Relaxed structures: Pnnm In4Se3(010) on R-3m Cs2O(10-14)

2 cells of In4Se3(010) on 3 of Cs2O(10-14), with [001] along [20-2-1]; the film is strained by +0.7% and −1.9% in the plane and +1.0% along its normal. The learned potential PET-MAD placed the film on the substrate, for up to three pairs of terminations. DFT then relaxed up to 6 Å on each side of the interface, with the rest of the substrate held and the rest of the film rigid, and the same atoms of each slab alone.

The interface (42 Cs, 48 In, 21 O and 36 Se atoms), relaxed in r2SCAN+rVV10:
147
Lattice="0 8.0178 0 -12.464 0 0 0 0 60.48" pbc="T T F"
Cs -10.406 0.737 7.47
Cs -6.251 0.737 7.47
Cs -2.096 0.737 7.47
Cs -10.395 4.386 7.777
Cs -6.24 4.386 7.777
Cs -2.086 4.386 7.777
O -8.333 2.345 8.145
O -4.178 2.345 8.145
O -0.023 2.345 8.145
O -10.39 5.192 10.494
O -6.236 5.192 10.494
O -2.081 5.192 10.494
Cs -8.314 7.126 10.567
Cs -4.16 7.126 10.567
Cs -0.005 7.126 10.567
Cs -12.462 3.229 10.728
Cs -8.308 3.229 10.728
Cs -4.153 3.229 10.728
Cs -10.387 5.491 13.387
Cs -6.232 5.491 13.387
Cs -2.077 5.491 13.387
O -8.309 7.424 13.44
O -4.155 7.424 13.44
O 0 7.424 13.44
Cs -10.387 1.339 13.493
Cs -6.232 1.339 13.493
Cs -2.077 1.339 13.493
O -10.387 1.559 16.323
O -6.232 1.559 16.323
O -2.077 1.559 16.323
Cs -8.309 7.644 16.27
Cs -4.155 7.644 16.27
Cs 0 7.644 16.27
Cs -8.309 3.492 16.376
Cs -4.155 3.492 16.376
Cs 0 3.492 16.376
Cs -10.387 1.779 19.152
Cs -6.232 1.779 19.152
Cs -2.077 1.779 19.152
O -8.309 3.712 19.206
O -4.155 3.712 19.206
O 0 3.712 19.206
Cs -10.387 5.645 19.259
Cs -6.232 5.645 19.259
Cs -2.077 5.645 19.259
Cs -0.051 7.761 21.664
Cs -4.088 7.891 21.914
Cs -12.461 3.922 22.045
Cs -4.188 3.979 22.075
Cs -8.271 4.057 22.071
O -10.248 5.997 22.07
O -6.273 6.052 22.139
O -2.11 5.808 22.19
Cs -8.268 7.934 22.286
O -0.031 0.929 24.005
O -4.273 0.721 24.513
Cs -10.746 6.589 24.741
Cs -5.922 6.503 24.908
Cs -2.025 6.809 24.882
Cs -10.531 2.342 25.041
Cs -2.024 2.366 25.16
O -8.328 0.408 25.41
Cs -6.053 2.329 25.493
In -8.42 7.996 27.386
Se -12.323 0.446 27.532
Se -12.203 4.492 27.512
In -9.249 4.684 28.077
In -12.383 2.433 29.199
In -0.024 6.508 29.217
Se -9.83 2.476 30.082
Se -9.978 6.385 30.253
In -1.386 2.438 31.566
In -1.405 6.41 31.615
In -9.854 0.479 31.947
Se -6.146 2.448 31.956
In -9.917 4.381 32.021
Se -6.175 6.428 31.955
Se -12.414 0.428 32.768
Se -12.455 4.407 32.863
In -3.777 2.427 33.083
In -3.808 6.434 33.094
In -7.389 0.437 33.274
In -7.439 4.426 33.301
Se -3.665 0.42 34.861
Se -3.665 4.429 34.861
In -0.419 2.345 35.212
Se -9.939 2.429 35.242
Se -9.939 6.438 35.242
In -0.419 6.354 35.212
In -6.221 0.442 35.793
In -6.221 4.451 35.793
In -9.805 0.425 36.948
In -9.805 4.434 36.948
Se -6.1 2.447 37.498
In -3.151 2.538 37.537
Se -6.1 6.456 37.498
In -3.151 6.547 37.537
Se -12.362 0.454 37.894
Se -12.362 4.463 37.894
In -8.319 0.394 39.293
In -8.319 4.403 39.293
In -12.246 2.458 39.673
In -12.246 6.467 39.673
Se -3.527 0.419 39.95
Se -3.527 4.428 39.95
Se -9.755 2.42 40.603
Se -9.755 6.429 40.603
In -6.016 0.441 40.881
In -6.016 4.45 40.881
In -2.088 2.418 41.255
In -2.088 6.427 41.255
Se -6.131 2.442 42.659
Se -6.131 6.451 42.659
In -9.386 0.527 43.019
In -9.386 4.536 43.019
Se -12.325 0.436 43.052
Se -12.325 4.445 43.052
In -3.573 2.42 43.601
In -3.573 6.428 43.601
In -12.453 2.439 44.757
In -12.453 6.447 44.757
In -6.66 0.345 45.332
Se -3.708 0.413 45.306
In -6.66 4.354 45.332
Se -3.708 4.421 45.306
Se -9.896 2.419 45.698
Se -9.896 6.428 45.698
In -1.225 2.42 47.232
In -1.225 6.428 47.232
In -10.048 0.416 47.473
In -10.048 4.425 47.473
Se -6.258 2.404 47.738
Se -6.258 6.413 47.738
Se -12.446 0.415 48.548
In -3.701 2.413 48.538
Se -12.446 4.424 48.548
In -3.701 6.422 48.538
In -7.666 0.402 48.975
In -7.666 4.411 48.975
Se -3.728 0.407 50.386
Se -3.728 4.416 50.386
In -6.305 0.401 51.397
In -6.305 4.41 51.397
In -3.164 2.42 52.713
In -3.164 6.429 52.713
Se -6.038 2.405 53.058
Se -6.038 6.414 53.058

The strained slab of Pnnm In4Se3(010) alone (48 In and 36 Se atoms), relaxed in r2SCAN+rVV10:
84
Lattice="0 8.0178 0 -12.464 0 0 0 0 40.32" pbc="T T F"
Se -12.27 0.404 7.383
Se -12.269 4.412 7.383
In -9.419 0.406 7.736
In -9.418 4.413 7.736
In -0.032 2.408 9.042
In -0.033 6.417 9.041
Se -9.903 2.412 10.019
Se -9.904 6.42 10.018
In -1.394 2.404 11.457
In -1.394 6.413 11.457
In -9.882 0.407 11.876
Se -6.156 2.424 11.859
In -9.882 4.416 11.876
Se -6.156 6.431 11.858
Se -12.428 0.4 12.682
Se -12.429 4.408 12.683
In -3.777 2.419 12.973
In -3.777 6.428 12.973
In -7.4 0.418 13.182
In -7.401 4.428 13.182
Se -3.638 0.413 14.747
Se -3.638 4.421 14.747
In -0.393 2.338 15.098
Se -9.913 2.421 15.128
In -0.393 6.346 15.098
Se -9.913 6.43 15.128
In -6.194 0.435 15.679
In -6.194 4.444 15.679
In -9.778 0.417 16.834
In -9.778 4.426 16.834
Se -6.074 2.44 17.384
In -3.124 2.531 17.423
Se -6.074 6.449 17.384
In -3.124 6.54 17.423
Se -12.335 0.446 17.78
Se -12.335 4.455 17.78
In -8.292 0.386 19.179
In -8.292 4.395 19.179
In -12.22 2.45 19.559
In -12.22 6.459 19.559
Se -3.501 0.412 19.836
Se -3.501 4.421 19.836
Se -9.729 2.413 20.489
Se -9.729 6.422 20.489
In -5.99 0.433 20.767
In -5.99 4.442 20.767
In -2.062 2.411 21.142
In -2.062 6.42 21.142
Se -6.104 2.435 22.546
Se -6.104 6.444 22.546
Se -12.299 0.428 22.939
In -9.36 0.52 22.905
Se -12.299 4.437 22.939
In -9.36 4.529 22.905
In -3.546 2.412 23.487
In -3.546 6.421 23.487
In -12.426 2.431 24.643
In -12.426 6.44 24.643
In -6.633 0.337 25.218
Se -3.682 0.405 25.193
In -6.633 4.346 25.218
Se -3.682 4.414 25.193
Se -9.87 2.411 25.584
Se -9.87 6.42 25.584
In -1.199 2.412 27.118
In -1.199 6.421 27.118
In -10.021 0.409 27.359
In -10.021 4.418 27.359
Se -6.232 2.397 27.624
Se -6.232 6.406 27.624
Se -12.419 0.408 28.435
In -3.675 2.405 28.425
Se -12.419 4.417 28.435
In -3.675 6.414 28.425
In -7.639 0.394 28.861
In -7.639 4.403 28.861
Se -3.702 0.399 30.272
Se -3.702 4.408 30.272
In -6.278 0.394 31.283
In -6.278 4.403 31.283
In -3.137 2.413 32.599
In -3.137 6.422 32.599
Se -6.012 2.398 32.944
Se -6.012 6.407 32.944
